Relaxed crystal structures

K5Th2F13 (Amm2), relaxed in r2SCAN:
{"group": "Amm2", "cell": {"a": 3.783, "b": 26.463, "c": 6.515}, "sites": [["K", "2b", 0.5, 0, 0.01], ["K", "4e", 0.5, 0.0672, 0.4895], ["K", "4e", 0.5, 0.2136, 0.4882], ["Th", "4d", 0, 0.1422, -0.012], ["F", "2a", 0, 0, 0.3359], ["F", "4d", 0, 0.143, 0.3394], ["F", "4d", 0, 0.0656, 0.8187], ["F", "4d", 0, 0.2169, 0.8088], ["F", "4e", 0.5, 0.1407, 0.7553], ["F", "4e", 0.5, 0.0935, 0.1078], ["F", "4e", 0.5, 0.1922, 0.1004]]}

KAu2F7 (C2/c), relaxed in r2SCAN:
{"group": "C2/c", "cell": {"a": 10.228, "b": 11.262, "c": 7.146, "beta": 124.85}, "sites": [["K", "4e", 0, 0.2596, 0.25], ["Au", "8f", 0.2285, -0.08, 0.3858], ["F", "4e", 0, -0.0343, 0.25], ["F", "8f", 0.4455, -0.1106, 0.5154], ["F", "8f", 0.2682, 0.0775, 0.515], ["F", "8f", 0.1843, -0.2336, 0.2454]]}

K3Na2Th2F13 (Amm2), relaxed in r2SCAN:
{"group": "Amm2", "cell": {"a": 3.773, "b": 26.217, "c": 6.201}, "sites": [["K", "2b", 0.5, 0, 0.02], ["Na", "4e", 0.5, 0.0669, 0.5057], ["K", "4e", 0.5, 0.2134, 0.5109], ["Th", "4d", 0, 0.1387, 0.0063], ["F", "2a", 0, 0, 0.3851], ["F", "4d", 0, 0.1422, 0.3726], ["F", "4d", 0, 0.0618, 0.8329], ["F", "4d", 0, 0.2143, 0.8194], ["F", "4e", 0.5, 0.1336, 0.7612], ["F", "4e", 0.5, 0.0907, 0.1497], ["F", "4e", 0.5, 0.19, 0.1129]]}

K5Th2F13 (C2/m), relaxed in r2SCAN:
{"group": "C2/m", "cell": {"a": 13.314, "b": 6.229, "c": 9.319, "beta": 86.54}, "sites": [["K", "2b", 0, 0.5, 0], ["K", "4i", 0.7904, 0, 0.1694], ["K", "4i", 0.656, 0, 0.5657], ["Th", "4i", 0.0851, 0, 0.2198], ["F", "2a", 0, 0, 0], ["F", "8j", 0.1532, 0.2446, 0.0663], ["F", "8j", 0.9567, 0.2326, 0.272], ["F", "8j", 0.18, 0.2203, 0.3572]]}

K5Th2F13 (Cmc21), relaxed in r2SCAN:
{"group": "Cmc2_1", "cell": {"a": 3.807, "b": 52.992, "c": 6.529}, "sites": [["K", "4a", 0, 0.5177, 0.4954], ["K", "4a", 0, 0.5896, 0.4952], ["K", "4a", 0, 0.6257, -0.0034], ["K", "4a", 0, 0.6986, 0], ["K", "4a", 0, 0.7317, 0.5411], ["Th", "4a", 0, 0.0538, -0.0058], ["Th", "4a", 0, 0.1613, 0.4978], ["F", "4a", 0, 0.0539, 0.3452], ["F", "4a", 0, 0.0162, 0.8197], ["F", "4a", 0, 0.0913, 0.8182], ["F", "4a", 0, 0.5537, 0.7635], ["F", "4a", 0, 0.5292, 0.1102], ["F", "4a", 0, 0.5786, 0.1091], ["F", "4a", 0, 0.1606, 0.8479], ["F", "4a", 0, 0.1243, 0.3179], ["F", "4a", 0, 0.2001, 0.3313], ["F", "4a", 0, 0.6622, 0.2655], ["F", "4a", 0, 0.6363, 0.6081], ["F", "4a", 0, 0.6851, 0.6182], ["F", "4a", 0, 0.2289, 0.8215]]}
